Relaxed surfaces of GdNiH3SO7 (Pnma)

Miller indices refer to the conventional cell with roughly a = 7.1 Å, b = 7.2 Å, c = 10.4 Å. A slab's termination, or an adsorbate's site, needn't be the most stable one. Unless it was free, the lattice is the bulk crystal's, which may come from another functional.

A (110) slab (8 Gd, 24 H, 8 Ni, 56 O and 8 S atoms), relaxed in r2SCAN+U with the first 50 atoms held:
104
Lattice="10.1138 0 0 0 10.3658 0 0 0 25.8593" pbc="T T F"
O 6.196 4.326 9.427
O 4.421 5.964 9.502
O 9.358 4.402 9.626
S 5.863 5.739 9.768
O 5.848 10.236 9.784
O 7.656 1.976 9.861
H 2.548 2.735 10.041
O 2.147 7.158 10.323
H 7.383 7.918 10.268
H 5.343 9.584 10.3
Ni 7.76 0 10.414
Gd 5.274 2.042 10.37
Ni 2.703 5.183 10.414
H 0.063 0.781 10.529
O 3.259 3.207 10.506
Gd 0.131 8.323 10.458
H 8.137 2.448 10.561
H 2.858 7.631 10.788
O 9.672 0.13 11.045
O 7.864 8.39 10.968
S 9.657 4.627 11.061
O 6.162 5.964 11.203
O 0.985 4.402 11.326
O 9.324 6.04 11.402
O 4.176 8.86 11.494
O 8.873 3.677 11.862
O 3.726 0.857 11.955
O 1.951 9.585 12.03
O 6.888 0.781 12.153
O 3.377 5.313 12.311
S 3.393 9.81 12.296
O 5.185 3.207 12.389
H 0.078 2.448 12.569
H 2.873 5.964 12.828
H 4.913 7.631 12.796
Ni 0.233 0 12.942
Gd 2.804 3.141 12.898
Ni 5.29 5.183 12.942
O 9.791 8.39 12.851
O 0.789 1.976 13.034
Gd 7.775 7.225 12.986
H 5.666 2.735 13.088
H 7.706 4.402 13.057
H 0.387 7.918 13.315
O 5.394 7.158 13.496
S 7.186 0.556 13.589
O 7.202 5.053 13.573
O 3.692 9.585 13.731
O 8.628 0.781 13.854
O 6.853 9.509 13.929
O 9.212 8.976 6.512
O 8.565 0.905 7.068
O 10.086 3.344 7.133
O 6.927 9.505 7.108
O 1.838 0.78 7.155
H 0.628 2.636 7.163
O 8.289 5.15 7.194
S 8.366 9.826 7.322
H 5.085 2.366 7.377
H 5.287 8.06 7.392
O 4.453 8.534 7.528
H 7.765 5.861 7.586
H 9.92 7.736 7.633
O 5.804 1.947 7.861
Gd 7.993 3.014 7.869
Ni 0.047 5.165 7.867
Ni 5.276 10.323 7.9
H 2.44 4.342 8.012
Gd 2.678 7.405 8.173
O 0.335 7.179 8.25
O 2.058 5.149 8.369
S 2.122 0.578 8.551
O 3.59 0.8 8.824
O 8.712 9.564 8.776
O 1.833 9.489 8.944
O 6.632 6.682 8.967
O 1.37 1.458 9.456
O 1.564 6.641 13.896
O 6.418 1.499 14.39
O 1.103 4.306 14.412
O 9.459 5.982 14.529
O 4.339 4.379 14.581
S 0.813 5.761 14.803
O 0.876 10.333 14.989
O 2.6 1.996 15.107
Gd 0.257 2.223 15.185
H 0.488 9.529 15.348
Ni 7.776 5.141 15.454
O 7.247 7.13 15.495
Gd 5.057 8.197 15.486
Ni 2.886 10.347 15.491
H 3.131 2.552 15.723
H 5.283 0.678 15.774
O 8.598 3.351 15.834
H 7.761 2.882 15.969
S 4.684 4.642 16.035
H 7.968 7.547 15.977
O 6.124 4.326 16.248
O 1.096 5.964 16.199
H 2.307 7.819 16.199
O 2.963 8.525 16.221
O 4.759 10.332 16.164
O 4.482 6.087 16.289
O 3.841 3.791 16.847

A (110) slab with OH added as an adsorbate (8 Gd, 25 H, 8 Ni, 57 O and 8 S atoms, net moment 1 μB), relaxed in r2SCAN+U with the first 29 atoms held:
106
Lattice="10.1138 0 0 0 10.3658 0 0 0 25.8593" pbc="T T F"
O 9.212 8.976 6.512
O 8.565 0.905 7.068
O 10.086 3.344 7.133
O 6.927 9.505 7.108
O 1.838 0.78 7.155
H 0.628 2.636 7.163
O 8.289 5.15 7.194
S 8.366 9.826 7.322
H 5.085 2.366 7.377
H 5.287 8.06 7.392
O 4.453 8.534 7.528
H 7.765 5.861 7.586
H 9.92 7.736 7.633
O 5.804 1.947 7.861
Gd 7.993 3.014 7.869
Ni 0.047 5.165 7.867
Ni 5.276 10.323 7.9
H 2.44 4.342 8.012
Gd 2.678 7.405 8.173
O 0.335 7.179 8.25
O 2.058 5.149 8.369
S 2.122 0.578 8.551
O 3.59 0.8 8.824
O 8.712 9.564 8.776
O 1.833 9.489 8.944
O 6.632 6.682 8.967
O 6.196 4.326 9.427
O 1.37 1.458 9.456
O 4.421 5.964 9.502
O 9.409 4.379 9.615
S 5.88 5.739 9.763
O 5.907 10.257 9.801
O 7.653 1.999 9.938
H 2.527 2.692 10.1
Gd 5.269 2.071 10.291
H 7.327 7.949 10.338
H 5.383 9.608 10.303
Ni 2.698 5.18 10.382
O 2.108 7.157 10.358
Gd 0.035 8.351 10.378
Ni 7.797 0.018 10.479
H 0.129 0.764 10.537
O 3.254 3.226 10.481
H 8.096 2.492 10.65
H 2.764 7.615 10.912
S 9.688 4.644 11.049
O 7.846 8.394 11.03
O 9.715 0.149 11.082
O 6.172 5.963 11.196
O 1.016 4.439 11.322
O 9.329 6.06 11.342
O 4.205 8.864 11.436
O 8.918 3.701 11.867
O 3.809 0.861 11.951
O 2.009 9.609 12.011
O 3.394 5.344 12.244
O 7.034 0.725 12.307
O 5.261 3.195 12.317
S 3.449 9.817 12.268
H 0.212 2.444 12.522
H 5.025 7.66 12.602
H 2.846 5.936 12.798
O 9.862 8.399 12.817
Gd 2.932 3.179 12.913
Ni 5.305 5.197 12.884
Ni 0.324 10.359 12.931
O 0.904 1.973 13.016
H 5.762 2.751 13.021
H 7.71 4.404 13.036
Gd 7.855 7.227 13.054
H 0.473 7.871 13.21
O 5.442 7.215 13.362
O 7.189 5.049 13.544
S 7.303 0.533 13.749
O 3.752 9.567 13.7
O 1.611 6.628 13.883
O 8.765 0.758 14.029
O 7 9.475 14.121
O 6.507 1.465 14.537
O 1.231 4.319 14.541
O 4.396 4.39 14.52
O 9.501 5.914 14.47
S 0.856 5.774 14.818
O 1.072 10.258 14.817
O 2.897 1.907 14.913
Gd 0.404 2.193 15.31
Gd 5.052 8.255 15.317
Ni 7.798 5.102 15.427
H 0.613 9.607 15.358
O 7.219 7.103 15.465
Ni 2.795 0.121 15.608
H 3.293 2.444 15.633
H 5.079 0.805 15.682
O 8.649 3.344 15.791
H 7.852 2.804 15.89
S 4.675 4.724 15.976
H 7.895 7.555 15.981
O 4.589 0.103 16.144
O 4.443 6.189 16.127
H 2.192 8.12 16.063
O 1.065 6.112 16.202
O 2.932 8.728 16.208
O 6.098 4.427 16.266
O 3.792 3.914 16.782
O 1.495 1.108 16.971
H 1.901 1.408 17.788

A (110) slab with O added as an adsorbate (8 Gd, 24 H, 8 Ni, 57 O and 8 S atoms), relaxed in r2SCAN+U with the first 29 atoms held:
105
Lattice="10.1138 0 0 0 10.3658 0 0 0 25.8593" pbc="T T F"
O 9.212 8.976 6.512
O 8.565 0.905 7.068
O 10.086 3.344 7.133
O 6.927 9.505 7.108
O 1.838 0.78 7.155
H 0.628 2.636 7.163
O 8.289 5.15 7.194
S 8.366 9.826 7.322
H 5.085 2.366 7.377
H 5.287 8.06 7.392
O 4.453 8.534 7.528
H 7.765 5.861 7.586
H 9.92 7.736 7.633
O 5.804 1.947 7.861
Gd 7.993 3.014 7.869
Ni 0.047 5.165 7.867
Ni 5.276 10.323 7.9
H 2.44 4.342 8.012
Gd 2.678 7.405 8.173
O 0.335 7.179 8.25
O 2.058 5.149 8.369
S 2.122 0.578 8.551
O 3.59 0.8 8.824
O 8.712 9.564 8.776
O 1.833 9.489 8.944
O 6.632 6.682 8.967
O 6.196 4.326 9.427
O 1.37 1.458 9.456
O 4.421 5.964 9.502
O 9.378 4.405 9.61
S 5.881 5.739 9.766
O 5.902 10.253 9.79
O 7.672 2.002 9.916
H 2.543 2.688 10.142
Gd 5.286 2.075 10.304
H 7.322 7.944 10.342
H 5.391 9.609 10.31
Ni 7.8 0.016 10.447
Ni 2.71 5.176 10.397
O 2.117 7.163 10.367
Gd 0.021 8.332 10.377
H 0.148 0.735 10.512
O 3.268 3.224 10.521
H 8.11 2.489 10.635
H 2.762 7.622 10.933
S 9.684 4.663 11.039
O 7.844 8.4 11.026
O 9.727 0.133 11.069
O 6.17 5.965 11.198
O 1.011 4.451 11.289
O 9.328 6.077 11.347
O 4.23 8.906 11.539
O 8.925 3.715 11.866
O 3.806 0.902 12.014
O 2.021 9.623 12.09
O 6.952 0.777 12.19
H 0.342 2.407 12.255
O 5.292 3.221 12.322
O 3.399 5.33 12.273
S 3.457 9.857 12.344
H 5.038 7.672 12.694
H 2.854 5.937 12.814
O 9.865 8.422 12.83
O 0.954 1.973 12.872
Ni 5.321 5.214 12.911
Ni 0.313 10.364 12.934
H 5.809 2.783 13.017
Gd 3.008 3.174 12.991
H 7.728 4.427 13.032
Gd 7.844 7.256 13.076
H 0.476 7.889 13.216
O 5.481 7.196 13.416
S 7.271 0.552 13.618
O 7.208 5.056 13.56
O 8.724 0.897 13.848
O 3.755 9.639 13.789
O 1.615 6.666 13.859
O 7.083 9.491 13.961
O 6.452 1.44 14.439
O 1.206 4.34 14.421
O 9.512 5.958 14.482
O 4.426 4.339 14.564
S 0.87 5.793 14.779
Gd 0.248 2.272 15.007
O 0.891 10.363 14.977
O 2.629 1.99 15.122
H 0.445 9.589 15.334
Ni 7.813 5.126 15.443
Ni 2.847 0.007 15.49
O 7.254 7.08 15.485
Gd 5.052 8.15 15.505
H 5.439 0.774 15.604
H 3.116 2.545 15.779
O 8.656 3.373 15.853
S 4.726 4.61 16.035
H 7.861 2.903 16.143
H 7.86 7.552 16.065
O 4.844 0.234 16.176
O 1.133 6.044 16.17
O 6.161 4.321 16.275
O 4.476 6.047 16.266
H 2.289 7.956 16.284
O 2.982 8.626 16.282
O 3.874 3.745 16.818
O 5.802 9.708 16.855

A (110) slab with O added as an adsorbate (8 Gd, 24 H, 8 Ni, 57 O and 8 S atoms, net moment 2 μB), relaxed in r2SCAN+U with the first 29 atoms held:
105
Lattice="10.1138 0 0 0 10.3658 0 0 0 25.8593" pbc="T T F"
O 9.212 8.976 6.512
O 8.565 0.905 7.068
O 10.086 3.344 7.133
O 6.927 9.505 7.108
O 1.838 0.78 7.155
H 0.628 2.636 7.163
O 8.289 5.15 7.194
S 8.366 9.826 7.322
H 5.085 2.366 7.377
H 5.287 8.06 7.392
O 4.453 8.534 7.528
H 7.765 5.861 7.586
H 9.92 7.736 7.633
O 5.804 1.947 7.861
Gd 7.993 3.014 7.869
Ni 0.047 5.165 7.867
Ni 5.276 10.323 7.9
H 2.44 4.342 8.012
Gd 2.678 7.405 8.173
O 0.335 7.179 8.25
O 2.058 5.149 8.369
S 2.122 0.578 8.551
O 3.59 0.8 8.824
O 8.712 9.564 8.776
O 1.833 9.489 8.944
O 6.632 6.682 8.967
O 6.196 4.326 9.427
O 1.37 1.458 9.456
O 4.421 5.964 9.502
O 9.405 4.383 9.615
S 5.88 5.739 9.763
O 5.909 10.258 9.799
O 7.657 1.999 9.937
H 2.529 2.685 10.11
Gd 5.27 2.072 10.29
H 7.332 7.945 10.343
H 5.385 9.608 10.301
Ni 2.7 5.174 10.384
O 2.11 7.155 10.358
Gd 0.036 8.345 10.376
Ni 7.799 0.018 10.476
H 0.137 0.76 10.533
O 3.255 3.221 10.49
H 8.098 2.494 10.649
H 2.767 7.614 10.911
S 9.689 4.647 11.049
O 7.851 8.395 11.033
O 9.721 0.146 11.078
O 6.173 5.963 11.195
O 1.015 4.439 11.32
O 9.33 6.064 11.342
O 4.205 8.865 11.429
O 8.918 3.704 11.868
O 3.811 0.863 11.951
O 2.013 9.61 12.02
O 3.398 5.33 12.244
O 7.035 0.728 12.297
O 5.273 3.191 12.318
S 3.456 9.817 12.269
H 0.235 2.442 12.502
H 5.027 7.657 12.605
H 2.846 5.922 12.794
O 9.865 8.411 12.822
Gd 2.954 3.169 12.934
Ni 5.31 5.195 12.887
Ni 0.325 10.359 12.92
O 0.912 1.963 13.009
H 5.782 2.75 13.018
H 7.718 4.413 13.039
Gd 7.855 7.233 13.064
H 0.479 7.873 13.201
O 5.443 7.212 13.365
O 7.193 5.055 13.547
S 7.304 0.532 13.739
O 3.769 9.568 13.696
O 1.6 6.62 13.828
O 8.769 0.764 14.014
O 7.011 9.472 14.106
O 6.508 1.459 14.528
O 1.233 4.325 14.54
O 4.398 4.382 14.52
O 9.503 5.92 14.471
S 0.864 5.785 14.794
O 1.066 10.243 14.8
O 2.866 1.908 14.968
Gd 0.367 2.195 15.288
Gd 5.05 8.246 15.325
H 0.581 9.592 15.321
Ni 7.796 5.111 15.433
O 7.223 7.108 15.471
Ni 2.791 0.108 15.638
H 5.075 0.803 15.693
H 3.26 2.449 15.691
O 8.64 3.36 15.813
H 7.844 2.836 15.979
S 4.677 4.715 15.977
H 7.89 7.555 16.004
O 4.597 0.087 16.143
O 4.448 6.179 16.127
H 2.174 8.112 16.135
O 1.101 6.154 16.166
O 2.938 8.705 16.2
O 6.1 4.417 16.264
O 1.351 0.867 16.84
O 3.793 3.906 16.782

A (110) slab with O added as an adsorbate (8 Gd, 24 H, 8 Ni, 57 O and 8 S atoms, net moment 2 μB), relaxed in r2SCAN+U with the first 29 atoms held:
105
Lattice="10.1138 0 0 0 10.3658 0 0 0 25.8593" pbc="T T F"
O 9.212 8.976 6.512
O 8.565 0.905 7.068
O 10.086 3.344 7.133
O 6.927 9.505 7.108
O 1.838 0.78 7.155
H 0.628 2.636 7.163
O 8.289 5.15 7.194
S 8.366 9.826 7.322
H 5.085 2.366 7.377
H 5.287 8.06 7.392
O 4.453 8.534 7.528
H 7.765 5.861 7.586
H 9.92 7.736 7.633
O 5.804 1.947 7.861
Gd 7.993 3.014 7.869
Ni 0.047 5.165 7.867
Ni 5.276 10.323 7.9
H 2.44 4.342 8.012
Gd 2.678 7.405 8.173
O 0.335 7.179 8.25
O 2.058 5.149 8.369
S 2.122 0.578 8.551
O 3.59 0.8 8.824
O 8.712 9.564 8.776
O 1.833 9.489 8.944
O 6.632 6.682 8.967
O 6.196 4.326 9.427
O 1.37 1.458 9.456
O 4.421 5.964 9.502
O 9.403 4.389 9.619
S 5.88 5.739 9.762
O 5.907 10.259 9.8
O 7.655 2.003 9.935
H 2.526 2.688 10.116
Gd 5.27 2.072 10.296
H 7.332 7.95 10.341
H 5.38 9.61 10.301
Ni 2.697 5.177 10.385
O 2.109 7.157 10.358
Gd 0.04 8.355 10.38
Ni 7.798 0.021 10.472
H 0.13 0.767 10.53
O 3.252 3.223 10.497
H 8.097 2.495 10.649
H 2.771 7.617 10.906
O 7.849 8.4 11.032
O 9.713 0.156 11.079
S 9.687 4.652 11.052
O 6.173 5.964 11.195
O 1.014 4.442 11.323
O 9.331 6.07 11.349
O 4.191 8.869 11.416
O 8.916 3.71 11.872
O 3.813 0.863 11.966
O 2 9.623 11.998
O 3.391 5.342 12.246
O 7.026 0.742 12.288
O 5.265 3.202 12.321
S 3.443 9.815 12.265
H 0.231 2.457 12.496
H 5.029 7.668 12.595
H 2.843 5.936 12.797
O 9.864 8.418 12.829
Ni 0.324 0.011 12.923
Gd 2.95 3.182 12.936
Ni 5.306 5.208 12.883
O 0.909 1.984 13.011
H 5.774 2.763 13.023
H 7.713 4.42 13.046
Gd 7.856 7.243 13.06
H 0.474 7.884 13.217
O 5.447 7.227 13.356
O 7.187 5.066 13.55
S 7.296 0.555 13.731
O 3.737 9.546 13.688
O 1.602 6.635 13.872
O 8.76 0.784 14.007
O 6.995 9.501 14.109
O 6.505 1.496 14.512
O 1.214 4.331 14.543
O 4.396 4.399 14.519
O 9.493 5.937 14.481
S 0.851 5.791 14.818
O 1.069 10.259 14.841
O 2.854 1.94 14.994
Gd 0.347 2.207 15.277
Gd 5.04 8.275 15.312
H 0.617 9.548 15.31
Ni 7.783 5.131 15.436
O 7.21 7.131 15.465
Ni 2.789 0.158 15.685
H 5.088 0.838 15.66
H 3.255 2.499 15.702
O 8.618 3.366 15.789
H 7.817 2.836 15.912
S 4.663 4.746 15.976
H 7.876 7.579 15.998
O 4.614 0.123 16.117
O 4.422 6.208 16.116
O 1.073 6.132 16.198
H 2.191 8.169 16.215
O 6.085 4.456 16.276
O 2.953 8.764 16.256
O 3.777 3.934 16.777
O 1.362 0.908 16.891

A (110) slab with O added as an adsorbate (8 Gd, 24 H, 8 Ni, 57 O and 8 S atoms, net moment 2 μB), relaxed in r2SCAN+U with the first 29 atoms held:
105
Lattice="10.1138 0 0 0 10.3658 0 0 0 25.8593" pbc="T T F"
O 9.212 8.976 6.512
O 8.565 0.905 7.068
O 10.086 3.344 7.133
O 6.927 9.505 7.108
O 1.838 0.78 7.155
H 0.628 2.636 7.163
O 8.289 5.15 7.194
S 8.366 9.826 7.322
H 5.085 2.366 7.377
H 5.287 8.06 7.392
O 4.453 8.534 7.528
H 7.765 5.861 7.586
H 9.92 7.736 7.633
O 5.804 1.947 7.861
Gd 7.993 3.014 7.869
Ni 0.047 5.165 7.867
Ni 5.276 10.323 7.9
H 2.44 4.342 8.012
Gd 2.678 7.405 8.173
O 0.335 7.179 8.25
O 2.058 5.149 8.369
S 2.122 0.578 8.551
O 3.59 0.8 8.824
O 8.712 9.564 8.776
O 1.833 9.489 8.944
O 6.632 6.682 8.967
O 6.196 4.326 9.427
O 1.37 1.458 9.456
O 4.421 5.964 9.502
O 9.405 4.383 9.616
S 5.88 5.739 9.762
O 5.908 10.258 9.799
O 7.655 2.001 9.935
H 2.525 2.685 10.125
Gd 5.272 2.07 10.296
H 7.33 7.951 10.338
H 5.382 9.609 10.301
Ni 2.698 5.176 10.386
O 2.11 7.156 10.359
Gd 0.038 8.354 10.381
Ni 7.799 0.02 10.473
H 0.13 0.766 10.532
O 3.251 3.221 10.505
H 8.098 2.493 10.648
H 2.77 7.617 10.907
S 9.687 4.646 11.05
O 7.848 8.398 11.03
O 9.714 0.153 11.08
O 6.173 5.963 11.195
O 1.015 4.441 11.321
O 9.328 6.063 11.345
O 4.2 8.868 11.42
O 8.919 3.702 11.869
O 3.817 0.861 11.973
O 2.007 9.618 11.994
O 3.392 5.336 12.249
O 7.029 0.738 12.291
O 5.266 3.198 12.321
S 3.448 9.812 12.266
H 0.243 2.455 12.509
H 5.031 7.662 12.595
H 2.846 5.933 12.801
O 9.866 8.403 12.819
Gd 2.951 3.181 12.942
Ni 5.309 5.202 12.883
Ni 0.331 10.363 12.925
O 0.922 1.979 13.02
H 5.778 2.76 13.021
H 7.716 4.412 13.04
Gd 7.857 7.235 13.054
H 0.479 7.871 13.205
O 5.446 7.22 13.356
O 7.192 5.057 13.545
S 7.295 0.548 13.734
O 3.737 9.542 13.692
O 1.608 6.628 13.872
O 8.758 0.776 14.014
O 6.995 9.492 14.108
O 6.5 1.484 14.517
O 1.223 4.323 14.541
O 4.405 4.386 14.52
O 9.5 5.925 14.479
S 0.857 5.781 14.816
O 1.061 10.256 14.809
O 2.847 1.943 15.041
Gd 0.362 2.193 15.284
Gd 5.043 8.267 15.312
H 0.627 9.526 15.262
Ni 7.793 5.118 15.43
O 7.215 7.121 15.461
Ni 2.789 0.149 15.69
H 5.099 0.814 15.674
H 3.255 2.504 15.747
O 8.624 3.346 15.782
H 7.819 2.817 15.878
S 4.674 4.737 15.977
H 7.882 7.567 15.994
O 4.618 0.1 16.126
O 4.431 6.199 16.113
O 1.078 6.124 16.197
H 2.189 8.143 16.163
O 6.097 4.449 16.274
O 2.939 8.751 16.251
O 3.791 3.928 16.782
O 1.676 1.222 16.951

A (110) slab with O added as an adsorbate (8 Gd, 24 H, 8 Ni, 57 O and 8 S atoms), relaxed in r2SCAN+U with the first 29 atoms held:
105
Lattice="10.1138 0 0 0 10.3658 0 0 0 25.8593" pbc="T T F"
O 9.212 8.976 6.512
O 8.565 0.905 7.068
O 10.086 3.344 7.133
O 6.927 9.505 7.108
O 1.838 0.78 7.155
H 0.628 2.636 7.163
O 8.289 5.15 7.194
S 8.366 9.826 7.322
H 5.085 2.366 7.377
H 5.287 8.06 7.392
O 4.453 8.534 7.528
H 7.765 5.861 7.586
H 9.92 7.736 7.633
O 5.804 1.947 7.861
Gd 7.993 3.014 7.869
Ni 0.047 5.165 7.867
Ni 5.276 10.323 7.9
H 2.44 4.342 8.012
Gd 2.678 7.405 8.173
O 0.335 7.179 8.25
O 2.058 5.149 8.369
S 2.122 0.578 8.551
O 3.59 0.8 8.824
O 8.712 9.564 8.776
O 1.833 9.489 8.944
O 6.632 6.682 8.967
O 6.196 4.326 9.427
O 1.37 1.458 9.456
O 4.421 5.964 9.502
O 9.393 4.39 9.617
S 5.88 5.738 9.762
O 5.908 10.257 9.795
O 7.656 2.003 9.931
H 2.531 2.683 10.135
Gd 5.273 2.067 10.303
H 7.332 7.953 10.337
H 5.376 9.611 10.295
Ni 2.699 5.171 10.392
O 2.107 7.148 10.357
Gd 0.042 8.351 10.38
Ni 7.8 0.02 10.464
H 0.141 0.761 10.518
O 3.255 3.217 10.521
H 8.102 2.491 10.646
H 2.767 7.612 10.901
O 7.851 8.4 11.028
O 9.722 0.154 11.071
S 9.684 4.648 11.05
O 6.171 5.963 11.196
O 1.011 4.436 11.314
O 9.329 6.065 11.352
O 4.195 8.866 11.386
O 8.917 3.704 11.873
O 3.817 0.854 11.973
O 2.005 9.61 11.986
O 7.017 0.742 12.263
O 5.27 3.2 12.337
O 3.386 5.327 12.263
S 3.449 9.8 12.254
H 0.272 2.451 12.475
H 5.029 7.663 12.584
H 2.84 5.925 12.814
O 9.87 8.415 12.827
Ni 0.338 -0.001 12.91
Ni 5.309 5.208 12.889
O 0.938 1.971 12.997
H 5.789 2.762 13.033
Gd 2.971 3.169 12.97
H 7.718 4.421 13.043
Gd 7.857 7.244 13.053
H 0.483 7.883 13.213
O 5.448 7.228 13.348
O 7.193 5.066 13.548
S 7.294 0.571 13.706
O 3.749 9.511 13.667
O 1.61 6.63 13.903
O 8.757 0.809 13.969
O 6.996 9.523 14.104
O 6.502 1.522 14.476
O 1.209 4.316 14.529
O 4.404 4.417 14.545
O 9.497 5.937 14.49
S 0.853 5.774 14.832
O 1.066 10.272 14.776
O 2.835 2.01 15.123
Gd 0.342 2.187 15.242
H 0.654 9.531 15.234
Gd 5.027 8.3 15.291
Ni 7.798 5.14 15.43
O 7.211 7.15 15.448
H 5.143 0.872 15.573
H 3.228 2.622 15.794
O 8.637 3.367 15.808
Ni 2.83 0.264 15.87
H 7.836 2.856 15.978
S 4.683 4.774 15.996
H 7.874 7.602 15.981
O 4.68 0.166 16.057
O 4.441 6.235 16.132
O 1.07 6.078 16.22
O 6.105 4.481 16.289
O 3.021 8.856 16.394
H 2.231 8.311 16.497
O 1.326 0.785 16.845
O 3.803 3.972 16.816

A (110) slab with O added as an adsorbate (8 Gd, 24 H, 8 Ni, 57 O and 8 S atoms), relaxed in r2SCAN+U with the first 29 atoms held:
105
Lattice="10.1138 0 0 0 10.3658 0 0 0 25.8593" pbc="T T F"
O 9.212 8.976 6.512
O 8.565 0.905 7.068
O 10.086 3.344 7.133
O 6.927 9.505 7.108
O 1.838 0.78 7.155
H 0.628 2.636 7.163
O 8.289 5.15 7.194
S 8.366 9.826 7.322
H 5.085 2.366 7.377
H 5.287 8.06 7.392
O 4.453 8.534 7.528
H 7.765 5.861 7.586
H 9.92 7.736 7.633
O 5.804 1.947 7.861
Gd 7.993 3.014 7.869
Ni 0.047 5.165 7.867
Ni 5.276 10.323 7.9
H 2.44 4.342 8.012
Gd 2.678 7.405 8.173
O 0.335 7.179 8.25
O 2.058 5.149 8.369
S 2.122 0.578 8.551
O 3.59 0.8 8.824
O 8.712 9.564 8.776
O 1.833 9.489 8.944
O 6.632 6.682 8.967
O 6.196 4.326 9.427
O 1.37 1.458 9.456
O 4.421 5.964 9.502
O 9.401 4.389 9.618
S 5.88 5.739 9.762
O 5.91 10.258 9.796
O 7.656 2.002 9.934
H 2.526 2.686 10.129
Gd 5.273 2.069 10.3
H 7.334 7.951 10.336
H 5.385 9.608 10.297
Ni 2.698 5.175 10.388
O 2.109 7.155 10.358
Gd 0.042 8.355 10.378
Ni 7.8 0.021 10.469
H 0.131 0.767 10.525
O 3.253 3.221 10.509
H 8.1 2.492 10.648
H 2.77 7.616 10.906
O 7.85 8.4 11.028
O 9.716 0.156 11.076
S 9.685 4.652 11.051
O 6.172 5.964 11.195
O 1.012 4.445 11.322
O 9.327 6.069 11.347
O 4.193 8.868 11.408
O 8.916 3.709 11.872
O 3.816 0.86 11.97
O 2.004 9.618 11.993
O 7.017 0.745 12.274
O 5.268 3.204 12.327
O 3.389 5.335 12.255
S 3.446 9.81 12.262
H 0.252 2.457 12.489
H 5.028 7.669 12.59
H 2.84 5.93 12.806
O 9.864 8.414 12.826
Ni 0.328 0.003 12.919
Ni 5.306 5.21 12.887
O 0.923 1.98 13.008
H 5.781 2.766 13.027
Gd 2.96 3.176 12.952
H 7.711 4.421 13.046
Gd 7.854 7.242 13.055
H 0.474 7.883 13.219
O 5.445 7.229 13.352
O 7.188 5.066 13.551
S 7.29 0.565 13.717
O 3.74 9.536 13.683
O 1.605 6.629 13.88
O 8.753 0.803 13.987
O 6.996 9.511 14.1
O 6.497 1.506 14.495
O 1.214 4.323 14.541
O 4.402 4.404 14.533
O 9.495 5.933 14.481
S 0.852 5.783 14.822
O 1.046 10.271 14.801
O 2.847 1.97 15.057
Gd 0.348 2.198 15.264
Gd 5.036 8.287 15.302
H 0.604 9.549 15.261
Ni 7.792 5.135 15.435
O 7.21 7.137 15.458
H 5.118 0.849 15.623
H 3.245 2.554 15.747
Ni 2.808 0.207 15.77
O 8.633 3.371 15.808
H 7.833 2.852 15.964
S 4.674 4.757 15.987
H 7.877 7.587 15.988
O 4.65 0.141 16.097
O 4.436 6.22 16.121
O 1.07 6.115 16.205
O 6.096 4.466 16.283
H 2.195 8.242 16.325
O 2.981 8.807 16.311
O 3.79 3.953 16.798
O 1.35 0.837 16.872

A (110) slab with O added as an adsorbate (8 Gd, 24 H, 8 Ni, 57 O and 8 S atoms), relaxed in r2SCAN+U with the first 29 atoms held:
105
Lattice="10.1138 0 0 0 10.3658 0 0 0 25.8593" pbc="T T F"
O 9.212 8.976 6.512
O 8.565 0.905 7.068
O 10.086 3.344 7.133
O 6.927 9.505 7.108
O 1.838 0.78 7.155
H 0.628 2.636 7.163
O 8.289 5.15 7.194
S 8.366 9.826 7.322
H 5.085 2.366 7.377
H 5.287 8.06 7.392
O 4.453 8.534 7.528
H 7.765 5.861 7.586
H 9.92 7.736 7.633
O 5.804 1.947 7.861
Gd 7.993 3.014 7.869
Ni 0.047 5.165 7.867
Ni 5.276 10.323 7.9
H 2.44 4.342 8.012
Gd 2.678 7.405 8.173
O 0.335 7.179 8.25
O 2.058 5.149 8.369
S 2.122 0.578 8.551
O 3.59 0.8 8.824
O 8.712 9.564 8.776
O 1.833 9.489 8.944
O 6.632 6.682 8.967
O 6.196 4.326 9.427
O 1.37 1.458 9.456
O 4.421 5.964 9.502
O 9.391 4.401 9.619
S 5.88 5.739 9.762
O 5.912 10.262 9.794
O 7.66 2.006 9.929
H 2.527 2.681 10.156
Gd 5.275 2.068 10.309
H 7.338 7.952 10.345
H 5.385 9.61 10.291
Ni 2.7 5.172 10.395
O 2.111 7.148 10.357
Gd 0.051 8.356 10.377
Ni 7.803 0.024 10.458
H 0.138 0.764 10.516
O 3.254 3.215 10.536
H 8.102 2.495 10.644
H 2.779 7.615 10.891
O 7.856 8.405 11.033
O 9.718 0.159 11.069
S 9.683 4.66 11.051
O 6.172 5.962 11.195
O 1.009 4.448 11.315
O 9.33 6.078 11.352
O 4.189 8.857 11.353
O 8.914 3.718 11.874
O 2.003 9.623 11.939
O 3.841 0.837 11.989
S 3.447 9.783 12.232
O 7.026 0.765 12.253
O 5.264 3.211 12.343
O 3.382 5.338 12.271
H 0.29 2.466 12.461
H 5.039 7.666 12.575
H 2.84 5.938 12.821
O 9.881 8.422 12.832
Ni 0.352 0.006 12.897
Ni 5.309 5.22 12.892
O 0.946 1.978 12.988
H 5.793 2.78 13.035
Gd 2.973 3.187 12.987
H 7.717 4.431 13.056
Gd 7.861 7.251 13.059
H 0.484 7.889 13.234
O 5.457 7.239 13.344
O 7.19 5.077 13.557
O 3.715 9.454 13.64
S 7.301 0.591 13.694
O 8.767 0.808 13.963
O 1.619 6.645 13.96
O 6.983 9.549 14.092
O 6.528 1.561 14.462
O 1.185 4.314 14.489
O 9.49 5.956 14.49
O 4.41 4.435 14.559
O 1.109 10.293 14.743
S 0.841 5.764 14.846
O 2.8 2.079 15.184
Gd 0.323 2.187 15.233
H 0.752 9.509 15.173
Gd 5.007 8.331 15.277
Ni 7.798 5.167 15.438
O 7.2 7.179 15.443
H 5.15 0.925 15.481
H 3.191 2.716 15.836
O 8.628 3.387 15.788
H 7.821 2.871 15.927
O 4.69 0.221 15.971
Ni 2.848 0.347 15.962
S 4.681 4.811 16.007
H 7.859 7.636 15.977
O 4.431 6.272 16.127
O 1.033 5.999 16.25
O 6.102 4.525 16.308
O 3.059 8.941 16.487
H 2.267 8.45 16.73
O 1.285 0.753 16.82
O 3.798 4.018 16.834
